Relaxed structures: Fm-3m SrF2(111) on Fdd2 Ag2O3(010)

5 cells of SrF2(111) on 4 of Ag2O3(010), with [1-21] along [001]; the film is strained by +2.6% and +2.4% in the plane and −2.1% along its normal. The learned potential PET-MAD placed the film on the substrate, for up to three pairs of terminations. DFT then relaxed up to 6 Å on each side of the interface, with the rest of the substrate held and the rest of the film rigid, and the same atoms of each slab alone.

The interface (56 Ag, 60 F, 84 O and 30 Sr atoms), relaxed in r2SCAN+rVV10:
230
Lattice="7.2418 0 0 -3.6209 10.4777 0 0 0 56" pbc="T T F"
O 2.613 2.629 7.604
O 6.234 2.629 7.604
O 0.802 7.867 7.604
O 4.423 7.867 7.604
Ag 1.229 3.938 8.074
Ag 4.85 3.938 8.074
Ag -0.582 9.177 8.074
Ag 3.039 9.177 8.074
O 1.602 0.024 8.349
O 5.223 0.024 8.349
O -0.208 5.263 8.349
O 3.413 5.263 8.349
Ag 2.797 1.435 9.166
Ag 6.418 1.435 9.166
Ag 0.986 6.674 9.166
Ag 4.607 6.674 9.166
O 0.573 2.783 9.751
O 4.194 2.783 9.751
O -1.238 8.021 9.751
O 2.383 8.021 9.751
O 3.2 0.175 10.76
O 6.821 0.175 10.76
O 1.389 5.414 10.76
O 5.01 5.414 10.76
Ag 0 3.993 11.245
Ag 3.621 3.993 11.245
Ag -1.811 9.232 11.245
Ag 1.81 9.232 11.245
O 2.358 2.618 11.87
O 5.979 2.618 11.87
O 0.548 7.856 11.87
O 4.168 7.856 11.87
Ag -0.022 1.219 12.455
Ag 3.599 1.219 12.455
Ag -1.832 6.458 12.455
Ag 1.789 6.458 12.455
O -0.414 5.058 12.913
O 3.207 5.058 12.913
O -2.224 10.297 12.913
O 1.397 10.297 12.913
O 0.492 2.439 14.012
O 4.112 2.439 14.012
O -1.319 7.678 14.012
O 2.302 7.678 14.012
Ag -0.901 3.855 14.473
Ag 2.72 3.855 14.473
Ag -2.712 9.094 14.473
Ag 0.909 9.094 14.473
O 3.278 0 15.075
O 6.899 0 15.075
O 1.468 5.239 15.075
O 5.089 5.239 15.075
Ag 0.909 1.383 15.677
Ag 4.53 1.383 15.677
Ag -0.901 6.622 15.677
Ag 2.72 6.622 15.677
O 2.302 2.8 16.138
O 5.923 2.8 16.138
O 0.492 8.039 16.138
O 4.112 8.039 16.138
O 1.397 0.18 17.237
O 5.018 0.18 17.237
O -0.414 5.419 17.237
O 3.207 5.419 17.237
Ag 1.815 4.003 17.698
Ag 5.436 4.003 17.698
Ag 0.004 9.242 17.698
Ag 3.625 9.242 17.698
O 0.562 2.619 18.3
O 4.183 2.619 18.3
O -1.248 7.858 18.3
O 2.373 7.858 18.3
Ag 1.815 1.236 18.902
Ag 5.436 1.236 18.902
Ag 0.004 6.475 18.902
Ag 3.625 6.475 18.902
O 1.397 5.058 19.363
O 5.018 5.058 19.363
O -0.414 10.297 19.363
O 3.207 10.297 19.363
O 2.302 2.439 20.462
O 5.923 2.439 20.462
O 0.492 7.678 20.462
O 4.112 7.678 20.462
Ag 0.909 3.855 20.923
Ag 4.53 3.855 20.923
Ag -0.901 9.094 20.923
Ag 2.72 9.094 20.923
O 1.468 0 21.525
O 5.089 0 21.525
O -0.343 5.239 21.525
O 3.278 5.239 21.525
Ag 2.72 1.383 22.127
Ag 6.341 1.383 22.127
Ag 0.909 6.622 22.127
Ag 4.53 6.622 22.127
O 0.492 2.8 22.588
O 4.112 2.8 22.588
O -1.319 8.039 22.588
O 2.302 8.039 22.588
O 3.207 0.18 23.687
O 6.828 0.18 23.687
O 1.397 5.419 23.687
O 5.018 5.419 23.687
Ag 0.002 4.008 24.137
Ag -1.79 9.239 24.141
Ag 3.627 4.009 24.169
Ag 1.813 9.247 24.179
O 2.416 2.599 24.731
O 6.013 2.605 24.729
O 0.545 7.859 24.723
O 4.187 7.866 24.747
Ag 0.068 1.259 25.315
Ag -1.819 6.461 25.329
Ag 1.78 6.474 25.343
Ag 3.658 1.236 25.37
O -0.423 5.067 25.797
O 3.158 5.063 25.85
O -2.15 10.308 25.793
O 1.358 10.277 25.9
O 0.671 2.558 26.748
O 4.179 2.447 26.941
O -1.334 7.609 26.887
O 2.212 7.724 26.851
Ag -2.649 9.093 27.347
Ag -0.757 3.817 27.356
Ag 2.829 3.909 27.527
Ag 0.774 9.084 27.469
O 7.162 0.108 27.971
O 5.057 5.068 27.979
O 1.541 5.262 28.217
O 3.33 0.159 28.303
Ag 1.299 1.401 28.446
Ag 4.855 1.411 28.519
Ag -0.98 6.508 28.525
Ag 2.698 6.81 28.569
O -0.893 2.655 28.936
O 0.345 7.91 29.015
O 4.097 8.124 28.975
O 2.482 2.818 29.173
F 5.508 0.425 30.159
F -0.892 5.415 30.308
F 2.549 6.83 30.666
F -1.238 9.3 31.164
Sr 0.219 3.19 31.3
Sr 3.643 9.152 31.281
Sr 3.506 0.855 31.473
Sr 3.748 4.889 31.463
Sr 0.083 7.336 31.505
F 0.864 0.902 31.842
F 5.151 2.941 31.994
F 2.511 2.947 32.084
F 1.188 5.231 32.187
F -2.353 6.983 32.156
F 1.359 9.285 32.213
F 0.041 3.001 33.809
F 3.721 5.049 33.848
F 3.726 9.253 33.781
F 3.661 0.844 33.851
F 0.068 7.204 33.914
Sr 1.235 0.914 34.537
Sr 4.886 2.96 34.577
Sr 1.281 5.046 34.611
Sr -2.343 7.176 34.617
Sr 1.294 9.261 34.648
F 6.101 0.879 35.383
F 2.48 2.974 35.383
F -1.141 5.07 35.383
F 2.48 7.165 35.383
F -1.141 9.261 35.383
F 1.273 0.881 37.071
F 4.894 2.976 37.071
F 1.273 5.072 37.071
F -2.348 7.168 37.071
F 1.273 9.263 37.071
Sr 6.1 0.881 37.858
Sr 2.479 2.976 37.858
Sr -1.142 5.072 37.858
Sr 2.479 7.167 37.858
Sr -1.142 9.263 37.858
F 3.687 0.879 38.646
F 0.066 2.974 38.646
F 3.687 5.07 38.646
F 0.066 7.165 38.646
F 3.687 9.261 38.646
F 6.101 0.881 40.335
F 2.48 2.976 40.335
F -1.141 5.072 40.335
F 2.48 7.168 40.335
F -1.141 9.263 40.335
Sr 3.686 0.881 41.122
Sr 0.065 2.976 41.122
Sr 3.686 5.072 41.122
Sr 0.065 7.167 41.122
Sr 3.686 9.263 41.122
F 1.273 0.879 41.91
F 4.894 2.974 41.91
F 1.273 5.07 41.91
F -2.348 7.165 41.91
F 1.273 9.261 41.91
F 3.687 0.881 43.598
F 0.066 2.976 43.598
F 3.687 5.072 43.598
F 0.066 7.168 43.598
F 3.687 9.263 43.598
Sr 1.277 0.881 44.387
Sr 4.898 2.976 44.387
Sr 1.277 5.072 44.387
Sr -2.344 7.167 44.387
Sr 1.277 9.263 44.387
F 6.101 0.879 45.182
F 2.48 2.975 45.182
F -1.141 5.07 45.182
F 2.48 7.166 45.182
F -1.141 9.261 45.182
F 1.273 0.878 46.842
F 4.894 2.974 46.842
F 1.273 5.069 46.842
F -2.348 7.165 46.842
F 1.273 9.261 46.842
Sr 6.103 0.876 47.632
Sr 2.482 2.971 47.632
Sr -1.139 5.067 47.632
Sr 2.482 7.163 47.632
Sr -1.139 9.258 47.632
F 3.688 0.877 48.391
F 0.067 2.973 48.391
F 3.688 5.068 48.391
F 0.067 7.164 48.391
F 3.688 9.259 48.391

The strained slab of Fm-3m SrF2(111) alone (60 F and 30 Sr atoms), relaxed in r2SCAN+rVV10:
90
Lattice="7.2418 0 0 -3.6209 10.4777 0 0 0 32" pbc="T T F"
F 6.092 0.865 7.098
F 2.471 2.961 7.098
F -1.149 5.056 7.098
F 2.471 7.152 7.098
F -1.149 9.247 7.098
Sr 3.678 0.866 7.857
Sr 0.057 2.962 7.857
Sr 3.678 5.057 7.857
Sr 0.057 7.153 7.857
Sr 3.678 9.248 7.857
F 1.265 0.866 8.649
F 4.886 2.962 8.649
F 1.265 5.057 8.649
F -2.356 7.153 8.649
F 1.265 9.248 8.649
F 3.68 0.867 10.305
F 0.059 2.962 10.305
F 3.68 5.058 10.305
F 0.059 7.154 10.305
F 3.68 9.249 10.305
Sr 1.265 0.868 11.106
Sr 4.886 2.964 11.106
Sr 1.265 5.059 11.106
Sr -2.356 7.155 11.106
Sr 1.265 9.25 11.106
F 6.094 0.868 11.894
F 2.473 2.963 11.894
F -1.148 5.059 11.894
F 2.473 7.154 11.894
F -1.148 9.25 11.894
F 1.266 0.87 13.582
F 4.887 2.965 13.582
F 1.266 5.061 13.582
F -2.355 7.156 13.582
F 1.266 9.252 13.582
Sr 6.093 0.87 14.37
Sr 2.472 2.965 14.37
Sr -1.149 5.061 14.37
Sr 2.472 7.156 14.37
Sr -1.149 9.252 14.37
F 3.68 0.868 15.158
F 0.059 2.963 15.158
F 3.68 5.059 15.158
F 0.059 7.154 15.158
F 3.68 9.25 15.158
F 6.094 0.87 16.846
F 2.473 2.965 16.846
F -1.148 5.061 16.846
F 2.473 7.156 16.846
F -1.148 9.252 16.846
Sr 3.679 0.87 17.634
Sr 0.058 2.965 17.634
Sr 3.679 5.061 17.634
Sr 0.058 7.156 17.634
Sr 3.679 9.252 17.634
F 1.266 0.868 18.422
F 4.887 2.963 18.422
F 1.266 5.059 18.422
F -2.355 7.154 18.422
F 1.266 9.25 18.422
F 3.68 0.87 20.11
F 0.059 2.965 20.11
F 3.68 5.061 20.11
F 0.059 7.156 20.11
F 3.68 9.252 20.11
Sr 1.27 0.869 20.899
Sr 4.891 2.965 20.899
Sr 1.27 5.061 20.899
Sr -2.351 7.156 20.899
Sr 1.27 9.252 20.899
F 6.094 0.868 21.694
F 2.473 2.964 21.694
F -1.148 5.059 21.694
F 2.473 7.155 21.694
F -1.148 9.25 21.694
F 1.266 0.867 23.353
F 4.887 2.963 23.353
F 1.266 5.058 23.353
F -2.355 7.154 23.353
F 1.266 9.249 23.353
Sr 6.095 0.865 24.143
Sr 2.474 2.96 24.143
Sr -1.146 5.056 24.143
Sr 2.475 7.151 24.143
Sr -1.146 9.247 24.143
F 3.681 0.866 24.902
F 0.06 2.962 24.902
F 3.681 5.057 24.902
F 0.06 7.153 24.902
F 3.681 9.248 24.902
